Relaxed surfaces of VTa2O6 (I41/amd)

Miller indices refer to the conventional cell with roughly a = 3.9 Å, c = 30.7 Å. A slab's termination, or an adsorbate's site, needn't be the most stable one. Unless it was free, the lattice is the bulk crystal's, which may come from another functional.

A (001) slab (12 O, 4 Ta and 2 V atoms, net moment 5.4 μB), relaxed in r2SCAN:
18
Lattice="3.9463 0 0 0 3.9463 0 0 0 27.5078" pbc="T T F"
O 0 0 7.59
Ta 1.973 0 8.014
O 1.973 1.973 7.987
O 1.973 0 9.865
V 1.973 1.973 10.165
O 0 1.973 10.553
O 1.973 1.973 12.3
Ta 0 1.973 12.435
O 0 0 12.911
O 0 1.973 14.596
Ta 0 0 15.073
O 1.973 0 15.208
O 0 0 16.955
V 1.973 0 17.343
O 1.973 1.973 17.643
O 1.973 0 19.521
Ta 1.973 1.973 19.494
O 0 1.973 19.918
